Relaxed structures from a DFT study of interstitial F at the coincidence interface of C54 TiSi2(001) with Ti-terminated TiN(111)

They can include metastable forms and reference structures, such as a clean host or a free molecule. Learned potentials proposed many of the starting structures, and made any amorphous part.

A slab (FN57Si84Ti118, net moment 9.7 μB), relaxed in r2SCAN with the first 59 atoms held:
260
Lattice="11.873 4.1324 0 2.3153 12.3972 0 0 0 33.44" pbc="T T F"
N 5.993 2.881 12.629
N 10.833 10.036 12.637
N 9.554 12.662 12.638
N 11.152 15.067 12.637
N 1.489 0.721 12.671
N 3.136 3.07 12.661
N 10.489 5.062 12.72
N 7.623 5.269 12.656
N 4.684 5.479 12.679
N 1.853 5.725 12.714
N 12.097 7.457 12.729
N 9.222 7.666 12.7
N 6.315 7.886 12.724
N 3.45 8.088 12.681
N 7.937 10.29 12.687
N 5.061 10.464 12.736
N 2.166 10.709 12.698
N 12.441 12.46 12.67
N 6.671 12.865 12.661
Ti 6.109 4.567 13.722
Ti 10.93 11.698 13.731
Ti 4.564 2.109 13.843
Ti 7.717 6.919 13.849
Ti 9.324 9.356 13.83
Ti 5.141 12.143 13.834
Ti 1.655 2.391 13.873
Ti 8.968 4.285 13.901
Ti 3.227 4.673 13.916
Ti 4.81 7.104 13.888
Ti 1.941 7.447 13.91
Ti 12.232 9.164 13.885
Ti 3.497 9.743 13.884
Ti 8.077 11.992 13.892
Ti 2.341 12.381 13.874
Ti 12.467 14.15 13.855
Ti 9.672 14.332 13.866
Ti 10.572 6.721 13.986
Ti 6.492 9.552 13.988
Si 6.182 6.657 16.047
Si 10.833 9.557 16.049
Si 13.532 13.508 16.039
Si 8.488 13.602 16.032
Si 1.203 1.204 16.094
Si 3.486 2.709 16.054
Si 8.522 5.519 16.061
Si 8.543 10.79 16.062
Si 3.856 11.013 16.078
Si 10.798 15.091 16.07
Ti 6.071 3.892 16.218
Si 3.765 5.577 16.19
Si 1.316 6.602 16.196
Ti 10.915 12.4 16.217
Ti 1.279 3.96 16.28
Ti 10.782 3.991 16.3
Ti 3.899 8.213 16.301
Ti 8.494 8.15 16.286
Ti 6.212 12.269 16.264
Si 6.184 9.599 16.443
Si 10.831 6.714 16.457
F 3.691 11.435 5.157
Ti 4.476 2.146 6.508
Ti 1.61 2.385 6.523
Ti 9.004 4.327 6.51
Ti 6.106 4.551 6.497
Ti 3.224 4.774 6.509
Ti 10.612 6.711 6.517
Ti 7.727 6.936 6.512
Ti 4.838 7.176 6.517
Ti 1.963 7.391 6.514
Ti 12.215 9.115 6.508
Ti 9.337 9.328 6.508
Ti 6.464 9.541 6.527
Ti 3.575 9.795 6.487
Ti 10.949 11.722 6.5
Ti 8.055 11.936 6.51
Ti 5.168 12.147 6.485
Ti 2.332 12.365 6.484
Ti 12.557 14.115 6.518
Ti 9.68 14.334 6.5
N 2.986 1.425 7.668
N 7.487 3.608 7.657
N 4.603 3.824 7.658
N 1.724 4.046 7.672
N 11.986 5.776 7.674
N 9.107 5.996 7.674
N 6.219 6.217 7.665
N 3.338 6.439 7.67
N 10.718 8.385 7.671
N 7.839 8.6 7.676
N 4.952 8.828 7.675
N 2.079 9.049 7.671
N 12.333 10.783 7.665
N 9.447 10.995 7.664
N 6.564 11.213 7.67
N 3.692 11.435 7.722
N 11.061 13.392 7.663
N 8.18 13.607 7.663
N 12.69 15.787 7.668
Ti 1.489 0.715 8.909
Ti 5.983 2.881 8.882
Ti 3.103 3.101 8.897
Ti 10.487 5.055 8.908
Ti 7.601 5.274 8.891
Ti 4.719 5.491 8.891
Ti 1.84 5.709 8.904
Ti 12.1 7.45 8.909
Ti 9.219 7.664 8.908
Ti 6.337 7.878 8.91
Ti 3.455 8.102 8.908
Ti 10.832 10.054 8.892
Ti 7.95 10.267 8.904
Ti 5.078 10.481 8.914
Ti 2.18 10.706 8.908
Ti 12.443 12.449 8.89
Ti 9.563 12.663 8.885
Ti 6.679 12.878 8.893
Ti 11.179 15.061 8.893
N 4.485 2.15 10.163
N 1.604 2.375 10.188
N 8.989 4.336 10.172
N 6.1 4.553 10.159
N 3.215 4.767 10.177
N 10.605 6.719 10.189
N 7.723 6.939 10.185
N 4.831 7.161 10.184
N 1.955 7.38 10.178
N 12.216 9.111 10.184
N 9.331 9.321 10.182
N 6.449 9.541 10.195
N 3.57 9.766 10.19
N 10.947 11.72 10.165
N 8.057 11.936 10.17
N 5.183 12.152 10.182
N 12.564 14.125 10.173
N 9.677 14.332 10.156
N 14.18 16.515 10.189
Ti 7.493 3.609 11.425
Ti 4.593 3.826 11.432
Ti 6.208 6.224 11.443
Ti 12.336 10.777 11.444
Ti 9.438 10.984 11.431
Ti 11.063 13.397 11.429
Ti 8.187 13.605 11.437
Ti 2.984 1.427 11.452
Ti 1.724 4.043 11.482
Ti 11.984 5.787 11.49
Ti 9.106 5.997 11.474
Ti 3.337 6.425 11.472
Ti 10.722 8.378 11.472
Ti 7.819 8.6 11.484
Ti 4.952 8.828 11.499
Ti 2.057 9.043 11.458
Ti 6.563 11.205 11.479
Ti 3.681 11.436 11.46
Ti 12.684 15.791 11.474
Ti 4.931 1.941 18.238
Ti 12.07 14.345 18.237
Si 7.369 3.344 18.294
Si 2.591 3.351 18.34
Si 4.871 4.685 18.309
Ti 7.311 6.073 18.319
Si 2.542 8.797 18.338
Ti 9.693 10.209 18.312
Si 2.58 11.59 18.326
Si 12.118 11.603 18.306
Si 4.856 12.963 18.309
Si 9.622 12.952 18.288
Si 9.637 4.721 18.384
Ti 2.557 6.073 18.389
Ti 12.09 6.053 18.427
Si 4.993 7.457 18.404
Si 9.683 7.468 18.428
Si 7.315 8.813 18.421
Si 12.008 8.812 18.392
Ti 4.904 10.23 18.41
Si 7.357 11.56 18.36
Si 4.994 3.319 20.443
Si 9.721 11.626 20.449
Si 7.243 12.961 20.447
Si 12.006 12.968 20.436
Ti 9.652 14.344 20.445
Si 0.163 0.52 20.523
Ti 2.573 1.944 20.486
Si 2.534 4.678 20.499
Si 7.271 4.663 20.471
Ti 4.941 6.047 20.496
Ti 9.694 6.063 20.528
Si 7.336 7.445 20.506
Si 2.59 7.471 20.491
Si 12.093 7.475 20.514
Si 4.907 8.807 20.504
Si 9.661 8.838 20.501
Ti 2.546 10.208 20.483
Ti 7.304 10.22 20.514
Ti 12.067 10.228 20.484
Si 4.959 11.633 20.508
Si 12.069 15.72 20.457
Si 1.353 2.625 22.627
Si 6.114 2.622 22.606
Ti 3.767 3.998 22.605
Ti 8.524 4.008 22.601
Si 1.403 5.388 22.626
Si 6.169 5.383 22.635
Si 8.464 6.744 22.612
Si 3.712 6.751 22.59
Ti 6.119 8.137 22.628
Ti 10.866 8.136 22.625
Si 3.767 9.534 22.597
Si 8.52 9.523 22.607
Si 6.069 10.892 22.636
Si 10.827 10.892 22.576
Ti 3.727 12.279 22.637
Ti 8.484 12.282 22.59
Ti 13.228 12.282 22.601
Si 6.139 13.657 22.602
Si 10.888 13.677 22.559
Si 13.191 15.031 22.629
Si 10.937 5.393 22.651
Si 3.757 2.614 24.733
Si 3.726 5.416 24.721
Si 8.491 5.405 24.735
Ti 3.74 8.138 24.716
Ti 8.479 8.131 24.734
Si 10.874 9.565 24.729
Si 3.758 10.857 24.74
Si 8.474 10.866 24.724
Ti 10.878 12.288 24.699
Si 8.548 13.643 24.74
Si 10.865 14.999 24.716
Si 1.414 1.273 24.758
Ti 1.365 4.003 24.81
Ti 6.133 3.997 24.827
Ti 10.91 4.013 24.84
Si 1.306 6.761 24.751
Si 6.052 6.76 24.77
Si 10.813 6.771 24.775
Si 6.176 9.53 24.773
Ti 6.117 12.288 24.799
Si 13.305 13.649 24.751
Ti 5.029 1.946 26.83
Si 11.875 8.857 26.848
Si 7.467 11.584 26.841
Si 2.755 3.242 26.886
Si 7.538 3.192 26.861
Si 4.748 4.826 26.863
Si 9.509 4.817 26.876
Ti 7.231 6.05 26.871
Ti 2.475 6.058 26.873
Ti 12.033 6.081 26.853
Si 4.856 7.521 26.931
Si 9.645 7.49 26.931
Si 2.61 8.756 26.922
Si 7.319 8.756 26.909
Ti 4.998 10.218 26.899
Ti 9.669 10.21 26.905
Si 2.74 11.466 26.871
Si 12.014 11.659 26.894
Si 9.731 12.921 26.908
Si 4.76 13.033 26.902
Ti 12.127 14.358 26.859

A slab (FN57Si84Ti118, net moment 9.9 μB), relaxed in r2SCAN with the first 59 atoms held:
260
Lattice="11.873 4.1324 0 2.3153 12.3972 0 0 0 33.44" pbc="T T F"
N 5.993 2.881 12.629
N 10.833 10.036 12.637
N 9.554 12.662 12.638
N 11.152 15.067 12.637
N 1.489 0.721 12.671
N 3.136 3.07 12.661
N 10.489 5.062 12.72
N 7.623 5.269 12.656
N 4.684 5.479 12.679
N 1.853 5.725 12.714
N 12.097 7.457 12.729
N 9.222 7.666 12.7
N 6.315 7.886 12.724
N 3.45 8.088 12.681
N 7.937 10.29 12.687
N 5.061 10.464 12.736
N 2.166 10.709 12.698
N 12.441 12.46 12.67
N 6.671 12.865 12.661
Ti 6.109 4.567 13.722
Ti 10.93 11.698 13.731
Ti 4.564 2.109 13.843
Ti 7.717 6.919 13.849
Ti 9.324 9.356 13.83
Ti 5.141 12.143 13.834
Ti 1.655 2.391 13.873
Ti 8.968 4.285 13.901
Ti 3.227 4.673 13.916
Ti 4.81 7.104 13.888
Ti 1.941 7.447 13.91
Ti 12.232 9.164 13.885
Ti 3.497 9.743 13.884
Ti 8.077 11.992 13.892
Ti 2.341 12.381 13.874
Ti 12.467 14.15 13.855
Ti 9.672 14.332 13.866
Ti 10.572 6.721 13.986
Ti 6.492 9.552 13.988
Si 6.182 6.657 16.047
Si 10.833 9.557 16.049
Si 13.532 13.508 16.039
Si 8.488 13.602 16.032
Si 1.203 1.204 16.094
Si 3.486 2.709 16.054
Si 8.522 5.519 16.061
Si 8.543 10.79 16.062
Si 3.856 11.013 16.078
Si 10.798 15.091 16.07
Ti 6.071 3.892 16.218
Si 3.765 5.577 16.19
Si 1.316 6.602 16.196
Ti 10.915 12.4 16.217
Ti 1.279 3.96 16.28
Ti 10.782 3.991 16.3
Ti 3.899 8.213 16.301
Ti 8.494 8.15 16.286
Ti 6.212 12.269 16.264
Si 6.184 9.599 16.443
Si 10.831 6.714 16.457
Ti 4.488 2.155 6.504
Ti 1.608 2.373 6.511
Ti 8.991 4.333 6.507
Ti 6.106 4.551 6.503
Ti 3.222 4.767 6.507
Ti 10.603 6.722 6.513
Ti 7.722 6.941 6.51
Ti 4.84 7.161 6.512
Ti 1.958 7.377 6.51
Ti 12.215 9.114 6.511
Ti 9.335 9.328 6.511
Ti 6.455 9.549 6.514
Ti 3.575 9.77 6.515
Ti 10.95 11.723 6.502
Ti 8.069 11.939 6.505
Ti 5.189 12.158 6.512
Ti 2.312 12.38 6.511
Ti 12.569 14.12 6.505
Ti 9.687 14.336 6.499
N 2.988 1.429 7.669
N 7.487 3.607 7.662
N 4.602 3.824 7.663
N 1.723 4.041 7.671
N 11.983 5.781 7.675
N 9.105 5.998 7.674
N 6.219 6.217 7.67
N 3.337 6.436 7.67
N 10.717 8.386 7.674
N 7.835 8.604 7.674
N 4.955 8.823 7.676
N 2.077 9.044 7.673
N 12.332 10.782 7.669
N 9.449 10.995 7.667
N 6.569 11.213 7.671
N 3.691 11.435 7.677
N 11.066 13.393 7.662
N 8.183 13.608 7.662
N 12.685 15.787 7.67
Ti 1.488 0.704 8.904
Ti 5.984 2.88 8.884
Ti 3.102 3.097 8.897
Ti 10.485 5.057 8.91
Ti 7.602 5.276 8.893
Ti 4.717 5.49 8.892
Ti 1.841 5.707 8.904
Ti 12.099 7.447 8.909
Ti 9.216 7.665 8.908
Ti 6.334 7.882 8.91
Ti 3.455 8.1 8.91
Ti 10.832 10.054 8.895
Ti 7.947 10.27 8.903
Ti 5.069 10.488 8.909
Ti 2.19 10.711 8.903
Ti 12.447 12.45 8.89
Ti 9.564 12.664 8.885
Ti 6.682 12.879 8.895
Ti 11.183 15.062 8.893
N 4.486 2.15 10.164
N 1.604 2.374 10.188
N 8.989 4.336 10.173
N 6.1 4.553 10.16
N 3.214 4.766 10.177
N 10.604 6.72 10.19
N 7.723 6.94 10.186
N 4.831 7.161 10.185
N 1.955 7.378 10.178
N 12.216 9.111 10.184
N 9.331 9.321 10.183
N 6.448 9.542 10.194
N 3.571 9.765 10.191
N 10.947 11.72 10.165
N 8.058 11.936 10.171
N 5.184 12.153 10.183
N 12.565 14.125 10.173
N 9.678 14.332 10.156
N 14.18 16.515 10.19
Ti 7.493 3.609 11.426
Ti 4.593 3.827 11.432
Ti 6.208 6.224 11.443
Ti 12.337 10.777 11.444
Ti 9.438 10.984 11.431
Ti 11.062 13.397 11.428
Ti 8.186 13.605 11.437
Ti 2.983 1.427 11.451
Ti 1.724 4.044 11.482
Ti 11.985 5.787 11.489
Ti 9.107 5.996 11.475
Ti 3.337 6.426 11.472
Ti 10.722 8.378 11.473
Ti 7.82 8.6 11.484
Ti 4.952 8.829 11.498
Ti 2.057 9.044 11.457
Ti 6.563 11.204 11.478
Ti 3.681 11.435 11.461
Ti 12.684 15.79 11.473
Ti 4.931 1.941 18.235
Ti 12.071 14.344 18.237
Si 7.37 3.343 18.293
Si 2.591 3.353 18.339
Si 4.871 4.686 18.308
Ti 7.311 6.072 18.319
Si 2.541 8.796 18.338
Ti 9.692 10.207 18.313
Si 2.58 11.591 18.327
Si 12.117 11.601 18.307
Si 4.857 12.964 18.306
Si 9.622 12.95 18.288
Si 9.639 4.721 18.386
Ti 2.556 6.072 18.389
Ti 12.09 6.054 18.429
Si 4.994 7.456 18.402
Si 9.684 7.466 18.431
Si 7.314 8.809 18.42
Si 12.008 8.81 18.395
Ti 4.903 10.23 18.407
Si 7.356 11.559 18.358
Si 4.995 3.321 20.438
Si 9.723 11.625 20.45
Si 7.244 12.96 20.44
Si 12.007 12.967 20.434
Ti 9.651 14.344 20.444
Si 0.164 0.518 20.525
Ti 2.569 1.947 20.482
Si 2.531 4.678 20.501
Si 7.274 4.662 20.471
Ti 4.943 6.048 20.495
Ti 9.695 6.062 20.533
Si 7.341 7.445 20.507
Si 2.59 7.469 20.49
Si 12.097 7.477 20.522
Si 4.909 8.806 20.499
Si 9.664 8.835 20.509
Ti 2.547 10.206 20.482
Ti 7.31 10.216 20.509
Ti 12.068 10.227 20.488
Si 4.954 11.635 20.502
Si 12.07 15.72 20.457
Si 1.351 2.621 22.648
Si 6.119 2.627 22.604
Ti 3.771 4.002 22.604
Ti 8.529 4.012 22.602
Si 1.402 5.385 22.635
Si 6.177 5.387 22.628
Si 3.712 6.749 22.587
Si 8.472 6.752 22.622
Ti 6.119 8.136 22.624
Ti 10.871 8.13 22.64
Si 3.763 9.526 22.593
Si 8.522 9.527 22.619
Si 6.069 10.887 22.604
Si 10.826 10.892 22.574
Ti 3.732 12.288 22.643
Ti 8.479 12.281 22.589
Ti 13.228 12.281 22.598
Si 6.134 13.667 22.579
Si 10.886 13.675 22.556
Si 13.195 15.031 22.626
Si 10.95 5.394 22.654
Si 3.775 2.603 24.718
Si 3.734 5.411 24.719
Si 8.517 5.406 24.733
Si 1.302 6.767 24.746
Ti 3.733 8.13 24.716
Si 10.848 9.564 24.725
Si 3.754 10.856 24.731
Si 8.441 10.885 24.744
Ti 6.115 12.285 24.728
Ti 10.868 12.288 24.695
Si 8.541 13.647 24.737
Si 13.298 13.656 24.744
Si 10.865 14.998 24.71
Si 1.43 1.266 24.812
Ti 1.381 4.011 24.844
Ti 6.143 4.006 24.82
Ti 10.91 4.008 24.842
Si 10.866 6.748 24.808
Si 6.066 6.768 24.765
Ti 8.488 8.136 24.758
Si 6.157 9.547 24.754
Ti 5.041 1.954 26.85
Si 2.812 3.241 26.849
Si 11.863 8.963 26.839
Si 2.738 11.468 26.838
Si 7.515 3.169 26.853
Si 9.491 4.768 26.861
Si 4.778 4.855 26.865
Ti 2.488 6.076 26.856
Ti 7.261 6.065 26.862
Si 4.896 7.52 26.916
Si 9.72 7.454 26.9
Si 2.58 8.773 26.899
Si 7.231 8.795 26.871
Ti 4.969 10.217 26.914
Ti 9.62 10.2 26.902
Si 7.342 11.64 26.864
Si 11.994 11.652 26.899
Si 4.935 12.945 26.903
Si 9.716 12.89 26.901
Ti 12.109 14.342 26.859
Ti 12.09 6.074 27.088
F 12.106 6.071 28.891

A slab (FN57Si84Ti118, net moment 9.8 μB), relaxed in r2SCAN with the first 59 atoms held:
260
Lattice="11.873 4.1324 0 2.3153 12.3972 0 0 0 33.44" pbc="T T F"
N 5.993 2.881 12.629
N 10.833 10.036 12.637
N 9.554 12.662 12.638
N 11.152 15.067 12.637
N 1.489 0.721 12.671
N 3.136 3.07 12.661
N 10.489 5.062 12.72
N 7.623 5.269 12.656
N 4.684 5.479 12.679
N 1.853 5.725 12.714
N 12.097 7.457 12.729
N 9.222 7.666 12.7
N 6.315 7.886 12.724
N 3.45 8.088 12.681
N 7.937 10.29 12.687
N 5.061 10.464 12.736
N 2.166 10.709 12.698
N 12.441 12.46 12.67
N 6.671 12.865 12.661
Ti 6.109 4.567 13.722
Ti 10.93 11.698 13.731
Ti 4.564 2.109 13.843
Ti 7.717 6.919 13.849
Ti 9.324 9.356 13.83
Ti 5.141 12.143 13.834
Ti 1.655 2.391 13.873
Ti 8.968 4.285 13.901
Ti 3.227 4.673 13.916
Ti 4.81 7.104 13.888
Ti 1.941 7.447 13.91
Ti 12.232 9.164 13.885
Ti 3.497 9.743 13.884
Ti 8.077 11.992 13.892
Ti 2.341 12.381 13.874
Ti 12.467 14.15 13.855
Ti 9.672 14.332 13.866
Ti 10.572 6.721 13.986
Ti 6.492 9.552 13.988
Si 6.182 6.657 16.047
Si 10.833 9.557 16.049
Si 13.532 13.508 16.039
Si 8.488 13.602 16.032
Si 1.203 1.204 16.094
Si 3.486 2.709 16.054
Si 8.522 5.519 16.061
Si 8.543 10.79 16.062
Si 3.856 11.013 16.078
Si 10.798 15.091 16.07
Ti 6.071 3.892 16.218
Si 3.765 5.577 16.19
Si 1.316 6.602 16.196
Ti 10.915 12.4 16.217
Ti 1.279 3.96 16.28
Ti 10.782 3.991 16.3
Ti 3.899 8.213 16.301
Ti 8.494 8.15 16.286
Ti 6.212 12.269 16.264
Si 6.184 9.599 16.443
Si 10.831 6.714 16.457
Ti 4.488 2.155 6.504
Ti 1.608 2.373 6.511
Ti 8.99 4.333 6.507
Ti 6.106 4.551 6.503
Ti 3.222 4.767 6.507
Ti 10.603 6.722 6.513
Ti 7.722 6.941 6.51
Ti 4.84 7.161 6.512
Ti 1.958 7.377 6.51
Ti 12.215 9.114 6.511
Ti 9.335 9.328 6.511
Ti 6.455 9.549 6.514
Ti 3.575 9.77 6.515
Ti 10.95 11.723 6.502
Ti 8.069 11.939 6.505
Ti 5.189 12.158 6.512
Ti 2.312 12.38 6.511
Ti 12.569 14.12 6.505
Ti 9.687 14.336 6.499
N 2.988 1.429 7.669
N 7.487 3.607 7.662
N 4.602 3.824 7.663
N 1.723 4.041 7.671
N 11.983 5.781 7.675
N 9.105 5.998 7.674
N 6.219 6.217 7.67
N 3.337 6.436 7.67
N 10.717 8.386 7.674
N 7.835 8.604 7.674
N 4.955 8.823 7.676
N 2.077 9.044 7.673
N 12.332 10.782 7.669
N 9.449 10.995 7.667
N 6.569 11.213 7.671
N 3.691 11.435 7.677
N 11.066 13.393 7.662
N 8.183 13.608 7.662
N 12.685 15.787 7.67
Ti 1.488 0.704 8.904
Ti 5.984 2.88 8.884
Ti 3.102 3.097 8.897
Ti 10.485 5.057 8.91
Ti 7.602 5.276 8.893
Ti 4.717 5.49 8.892
Ti 1.841 5.707 8.904
Ti 12.099 7.447 8.909
Ti 9.216 7.665 8.908
Ti 6.334 7.882 8.91
Ti 3.455 8.1 8.91
Ti 10.832 10.054 8.895
Ti 7.947 10.27 8.903
Ti 5.069 10.488 8.909
Ti 2.19 10.711 8.903
Ti 12.447 12.45 8.89
Ti 9.564 12.664 8.885
Ti 6.682 12.879 8.895
Ti 11.183 15.062 8.893
N 4.486 2.15 10.164
N 1.604 2.374 10.187
N 8.989 4.336 10.173
N 6.1 4.553 10.16
N 3.214 4.766 10.177
N 10.604 6.72 10.19
N 7.723 6.94 10.186
N 4.831 7.161 10.185
N 1.955 7.378 10.178
N 12.216 9.111 10.184
N 9.33 9.321 10.183
N 6.448 9.542 10.194
N 3.571 9.765 10.191
N 10.947 11.72 10.165
N 8.058 11.936 10.171
N 5.184 12.152 10.183
N 12.565 14.125 10.173
N 9.678 14.332 10.156
N 14.18 16.515 10.19
Ti 7.493 3.609 11.426
Ti 4.593 3.827 11.432
Ti 6.208 6.224 11.443
Ti 12.336 10.777 11.444
Ti 9.438 10.984 11.431
Ti 11.062 13.397 11.428
Ti 8.186 13.605 11.437
Ti 2.983 1.427 11.451
Ti 1.724 4.044 11.482
Ti 11.985 5.787 11.489
Ti 9.107 5.997 11.475
Ti 3.337 6.426 11.472
Ti 10.722 8.378 11.472
Ti 7.82 8.6 11.484
Ti 4.952 8.828 11.498
Ti 2.057 9.044 11.457
Ti 6.563 11.204 11.478
Ti 3.681 11.436 11.461
Ti 12.684 15.79 11.473
Ti 4.931 1.939 18.235
Ti 12.069 14.343 18.24
Si 7.368 3.342 18.295
Si 2.591 3.354 18.334
Si 4.873 4.687 18.306
Ti 7.313 6.075 18.321
Si 2.54 8.796 18.336
Ti 9.693 10.208 18.317
Si 2.578 11.589 18.322
Si 12.118 11.602 18.31
Si 9.62 12.947 18.294
Si 4.856 12.962 18.302
Si 9.64 4.722 18.386
Ti 2.558 6.074 18.386
Ti 12.092 6.056 18.425
Si 4.995 7.457 18.401
Si 9.688 7.472 18.433
Si 7.314 8.812 18.424
Si 12.01 8.816 18.396
Ti 4.901 10.229 18.406
Si 7.355 11.556 18.362
Si 4.993 3.319 20.432
Si 7.25 12.958 20.443
Si 12.003 12.964 20.442
Si 0.166 0.519 20.51
Ti 2.571 1.945 20.472
Si 2.534 4.679 20.49
Si 7.274 4.665 20.472
Ti 4.94 6.049 20.491
Ti 9.687 6.067 20.534
Si 7.342 7.447 20.515
Si 2.587 7.471 20.486
Si 12.087 7.477 20.514
Si 4.909 8.806 20.499
Si 9.652 8.837 20.519
Ti 2.548 10.205 20.475
Ti 7.314 10.214 20.521
Ti 12.058 10.231 20.494
Si 4.956 11.633 20.495
Si 9.725 11.624 20.466
Ti 9.656 14.341 20.451
Si 12.066 15.718 20.456
Si 1.359 2.618 22.614
Si 6.12 2.638 22.586
Ti 3.769 4.001 22.595
Ti 8.526 4.009 22.599
Si 1.399 5.38 22.608
Si 6.179 5.4 22.62
Si 10.933 5.381 22.625
Si 3.713 6.752 22.582
Si 8.468 6.765 22.648
Ti 6.112 8.137 22.628
Ti 10.875 8.15 22.638
Si 3.763 9.534 22.591
Si 6.069 10.892 22.604
Si 10.81 10.89 22.616
Ti 3.726 12.277 22.626
Ti 8.469 12.267 22.602
Ti 13.233 12.278 22.602
Si 6.133 13.664 22.573
Si 10.884 13.655 22.588
Si 13.185 15.012 22.608
Si 8.531 9.527 22.658
Si 3.754 2.611 24.717
Si 3.756 5.408 24.713
Si 8.531 5.395 24.742
Si 1.337 6.734 24.723
Si 10.878 6.738 24.743
Ti 3.74 8.135 24.709
Si 6.128 9.566 24.738
Si 3.716 10.865 24.738
Ti 6.108 12.29 24.727
Si 13.291 13.649 24.744
Si 8.501 13.673 24.712
Si 10.839 14.998 24.716
Si 1.441 1.264 24.758
Ti 1.372 4.002 24.775
Ti 6.152 4.013 24.796
Ti 10.9 3.999 24.788
Si 6.067 6.766 24.766
Ti 8.475 8.133 24.846
Si 10.857 9.557 24.781
Si 8.457 10.885 24.794
Ti 10.873 12.283 24.792
Si 2.699 3.256 26.843
Si 4.794 4.749 26.84
Ti 7.279 6.062 26.846
Si 9.512 13.015 26.831
Ti 12.091 14.333 26.847
Ti 4.979 1.95 26.859
Si 7.511 3.234 26.862
Si 9.569 4.737 26.887
Ti 2.54 6.042 26.874
Ti 12.113 6.083 26.879
Si 9.864 7.347 26.857
Si 4.859 7.481 26.922
Si 2.603 8.778 26.899
Si 7.069 8.839 26.862
Si 11.961 8.888 26.867
Ti 4.906 10.228 26.911
Si 2.669 11.594 26.856
Si 7.277 11.605 26.888
Si 12.238 11.588 26.853
Si 4.892 12.96 26.884
Ti 9.649 10.217 27.09
F 9.605 10.184 28.892
